Relaxed structures: P-3m1 BaMg2P2(10-11) on P63mc CdS(10-10)

3 cells of BaMg2P2(10-11) on 4 of CdS(10-10), with [01-1-1] along [2-42-3]; the film is strained by +3.6% and −1.9% in the plane and −0.1% along its normal. The learned potential PET-MAD placed the film on the substrate, for up to three pairs of terminations. DFT then relaxed up to 6 Å on each side of the interface, with the rest of the substrate held and the rest of the film rigid, and the same atoms of each slab alone.

The interface (21 Ba, 48 Cd, 42 Mg, 42 P and 48 S atoms), relaxed in r2SCAN+rVV10:
201
Lattice="8.2985 6.7608 0 -8.2985 6.7608 0 0 0 56" pbc="T T F"
S -2.075 4.019 6.693
S 2.075 4.019 6.693
S -2.075 10.78 6.693
S 2.075 10.78 6.693
Cd -6.221 6.305 7.445
Cd -2.071 6.305 7.445
Cd 2.078 6.305 7.445
Cd 6.227 6.305 7.445
Cd 0 3.365 7.933
Cd -4.149 10.125 7.933
Cd 0 10.125 7.933
Cd 4.149 10.125 7.933
S 0.002 0.775 8.081
S -4.147 7.536 8.081
S 0.002 7.536 8.081
S 4.151 7.536 8.081
S -4.149 4.176 10.398
S 0 4.176 10.398
S 4.149 4.176 10.398
S 0 10.937 10.398
Cd -4.149 6.713 10.501
Cd 0 6.713 10.501
Cd 4.149 6.713 10.501
Cd 0 13.474 10.501
Cd -2.075 3.383 11.625
Cd 2.075 3.383 11.625
S -6.224 7.603 11.625
S -2.075 7.603 11.625
S 2.075 7.603 11.625
S 6.224 7.603 11.625
Cd -2.075 10.144 11.625
Cd 2.075 10.144 11.625
S -2.075 4.223 14.02
S 2.075 4.223 14.02
Cd -6.224 6.764 14.02
Cd -2.075 6.764 14.02
Cd 2.075 6.764 14.02
Cd 6.224 6.763 14.02
S -2.075 10.984 14.02
S 2.075 10.984 14.02
S 0 0.842 15.218
Cd -4.149 3.383 15.218
Cd 0 3.383 15.218
Cd 4.149 3.383 15.218
S -4.149 7.603 15.218
S 0 7.603 15.218
S 4.149 7.603 15.218
Cd 0 10.144 15.218
Cd 0 0.003 17.614
S -4.149 4.223 17.614
S 0 4.223 17.614
S 4.149 4.223 17.614
Cd -4.149 6.763 17.614
Cd 0 6.764 17.614
Cd 4.149 6.763 17.614
S 0 10.984 17.614
Cd -2.075 3.383 18.811
Cd 2.075 3.383 18.811
S -6.224 7.603 18.811
S -2.075 7.603 18.811
S 2.075 7.603 18.811
S 6.224 7.603 18.811
Cd -2.075 10.144 18.811
Cd 2.075 10.144 18.811
S -2.075 4.223 21.207
S 2.075 4.223 21.207
Cd -6.224 6.764 21.207
Cd -2.075 6.764 21.207
Cd 2.075 6.764 21.207
Cd 6.224 6.763 21.207
S -2.075 10.984 21.207
S 2.075 10.984 21.207
S -0.01 1.081 22.14
S -4.154 7.602 22.326
S 4.138 7.697 22.288
S -0.01 7.484 22.416
Cd 0 10.01 22.363
Cd -4.15 10.135 22.415
Cd -4.145 3.471 22.481
Cd 0.017 3.624 22.574
Cd 0.109 13.419 24.267
Cd 3.731 6.817 24.599
Cd -3.981 6.794 24.714
S 0.196 10.967 24.697
S 3.909 4.286 24.765
Cd -0.11 6.87 24.905
S -3.752 4.239 24.978
S 0.163 4.201 25.127
S 6.154 7.06 25.543
S -2.146 8.245 25.588
S -6.252 7.194 25.726
S 1.944 7.998 25.806
Cd -2.066 10.889 25.819
Cd -1.791 2.76 25.925
Cd 2.289 10.581 26.145
Cd 2.346 2.893 26.198
Mg 4.994 6.715 27.806
Mg -3.196 8.75 27.849
Mg -3.368 4.49 27.864
Ba -8.057 6.692 28.225
Ba 0.254 8.721 28.357
P -2.101 11.128 28.421
P -2.132 2.293 28.496
Ba 0.274 4.56 28.566
P -2.166 6.552 28.627
P 2.547 11.113 28.723
P 2.684 2.295 28.759
P 2.754 6.628 28.976
Mg 3.88 4.451 29.643
Mg -4.508 6.665 29.62
Mg 3.8 8.888 29.632
Mg -1.621 11.156 31.015
Mg -1.637 2.203 31.057
Mg -1.687 6.644 31.102
P 7.848 6.682 31.695
P -0.451 8.903 31.742
P -0.435 4.422 31.794
Ba 1.874 11.164 31.943
Ba 1.906 2.181 31.952
Ba 1.93 6.673 31.996
P 4.355 4.393 32.195
P -4.062 6.668 32.181
P 4.32 8.952 32.178
Mg -2.783 4.414 32.925
Mg 5.515 6.667 32.925
Mg -2.783 8.921 32.925
Mg -0.02 4.424 34.368
Mg -0.02 8.931 34.368
Mg -0.02 13.438 34.368
P 1.186 2.164 35.139
P 1.186 6.671 35.139
P 1.186 11.179 35.139
Ba 3.569 4.414 35.329
Ba -4.729 6.668 35.329
Ba 3.569 8.921 35.329
P -2.344 4.415 35.52
P 5.954 6.668 35.52
P -2.344 8.922 35.52
Mg -1.139 2.16 36.293
Mg -1.139 6.667 36.293
Mg -1.139 11.174 36.293
Mg 1.625 2.17 37.737
Mg 1.625 6.677 37.737
Mg 1.624 11.184 37.737
P 2.83 4.418 38.507
P -5.468 6.671 38.507
P 2.83 8.925 38.507
Ba -3.085 4.414 38.697
Ba 5.214 6.668 38.697
Ba -3.085 8.921 38.697
P -0.7 2.161 38.888
P -0.7 6.668 38.888
P -0.7 11.176 38.888
Mg 0.505 4.413 39.662
Mg -7.793 6.667 39.662
Mg 0.505 8.921 39.662
Mg 3.269 4.424 41.105
Mg -5.03 6.677 41.105
Mg 3.269 8.931 41.105
P -3.824 4.418 41.876
P 4.475 6.671 41.876
P -3.824 8.925 41.876
Ba -1.44 2.16 42.066
Ba -1.44 6.668 42.066
Ba -1.441 11.175 42.066
P 0.945 4.415 42.257
P -7.354 6.668 42.257
P 0.944 8.922 42.257
Mg 2.15 2.16 43.03
Mg 2.15 6.667 43.03
Mg 2.15 11.174 43.03
Mg -3.385 4.424 44.474
Mg 4.913 6.677 44.474
Mg -3.385 8.931 44.474
P -2.188 2.168 45.195
P -2.188 6.675 45.195
P -2.188 11.182 45.195
Ba 0.211 4.418 45.408
Ba -8.087 6.671 45.408
Ba 0.211 8.925 45.408
P 2.588 2.166 45.672
P 2.588 6.673 45.672
P 2.588 11.18 45.672
Mg 3.802 4.421 46.404
Mg -4.496 6.674 46.404
Mg 3.802 8.928 46.404
Mg -1.666 2.169 47.737
Mg -1.666 6.676 47.737
Mg -1.666 11.183 47.737
P -0.515 4.421 48.529
P 7.783 6.675 48.529
P -0.515 8.928 48.529
Ba 1.806 2.166 48.898
Ba 1.806 6.673 48.898
Ba 1.806 11.181 48.898
P 4.247 4.423 48.995
P -4.052 6.676 48.995
P 4.247 8.93 48.995
Mg -2.874 4.425 49.332
Mg 5.424 6.678 49.332
Mg -2.874 8.932 49.332

The strained slab of P-3m1 BaMg2P2(10-11) alone (21 Ba, 42 Mg and 42 P atoms), relaxed in r2SCAN+rVV10:
105
Lattice="8.2985 6.7608 0 -8.2985 6.7608 0 0 0 34.56" pbc="T T F"
Mg -3.307 4.416 6.646
Mg 4.991 6.668 6.645
Mg -3.309 8.922 6.647
P -2.128 2.162 6.982
P -2.127 6.669 6.984
P -2.128 11.175 6.984
Ba 0.316 4.412 7.083
Ba -7.984 6.668 7.083
Ba 0.314 8.92 7.083
P 2.634 2.162 7.449
P 2.635 6.669 7.449
P 2.636 11.177 7.448
Mg 3.786 4.416 8.242
Mg -4.512 6.671 8.242
Mg 3.786 8.924 8.242
Mg -1.683 2.16 9.577
Mg -1.682 6.667 9.577
Mg -1.682 11.174 9.576
P -0.468 4.415 10.306
P 7.83 6.668 10.306
P -0.469 8.921 10.307
Ba 1.906 2.16 10.572
Ba 1.907 6.667 10.571
Ba 1.906 11.174 10.571
P 4.308 4.414 10.784
P -3.99 6.667 10.784
P 4.308 8.921 10.784
Mg -2.793 4.412 11.507
Mg 5.506 6.666 11.507
Mg -2.793 8.92 11.507
Mg -0.029 4.423 12.951
Mg -0.029 8.93 12.951
Mg -0.029 13.437 12.951
P 1.177 2.163 13.721
P 1.177 6.67 13.721
P 1.177 11.178 13.721
Ba 3.56 4.413 13.912
Ba -4.738 6.666 13.912
Ba 3.56 8.92 13.912
P -2.353 4.414 14.102
P 5.945 6.667 14.102
P -2.353 8.921 14.102
Mg -1.148 2.159 14.876
Mg -1.148 6.666 14.876
Mg -1.148 11.173 14.876
Mg 1.615 2.169 16.319
Mg 1.615 6.676 16.319
Mg 1.615 11.183 16.319
P 2.821 4.417 17.09
P -5.478 6.67 17.09
P 2.821 8.924 17.09
Ba -3.094 4.413 17.28
Ba 5.204 6.666 17.28
Ba -3.094 8.92 17.28
P -0.709 2.16 17.471
P -0.709 6.667 17.471
P -0.709 11.174 17.471
Mg 0.496 4.412 18.244
Mg -7.803 6.666 18.244
Mg 0.496 8.92 18.244
Mg 3.259 4.423 19.688
Mg -5.039 6.676 19.688
Mg 3.259 8.93 19.688
P -3.833 4.417 20.458
P 4.465 6.67 20.458
P -3.833 8.924 20.458
Ba -1.45 2.159 20.648
Ba -1.45 6.666 20.648
Ba -1.45 11.174 20.648
P 0.935 4.414 20.839
P -7.363 6.667 20.839
P 0.935 8.921 20.839
Mg 2.14 2.159 21.612
Mg 2.14 6.666 21.612
Mg 2.14 11.173 21.612
Mg -3.395 4.423 23.056
Mg 4.904 6.676 23.056
Mg -3.395 8.93 23.056
P -2.197 2.167 23.777
P -2.197 6.674 23.777
P -2.197 11.181 23.777
Ba 0.202 4.417 23.99
Ba -8.097 6.67 23.99
Ba 0.202 8.924 23.99
P 2.579 2.165 24.254
P 2.579 6.672 24.254
P 2.579 11.179 24.254
Mg 3.793 4.42 24.986
Mg -4.506 6.673 24.986
Mg 3.793 8.927 24.986
Mg -1.676 2.168 26.319
Mg -1.676 6.675 26.319
Mg -1.676 11.182 26.319
P -0.524 4.42 27.112
P 7.774 6.674 27.112
P -0.524 8.927 27.112
Ba 1.797 2.165 27.48
Ba 1.797 6.672 27.48
Ba 1.797 11.18 27.48
P 4.237 4.421 27.577
P -4.061 6.675 27.577
P 4.237 8.929 27.577
Mg -2.883 4.423 27.915
Mg 5.415 6.677 27.915
Mg -2.883 8.931 27.915
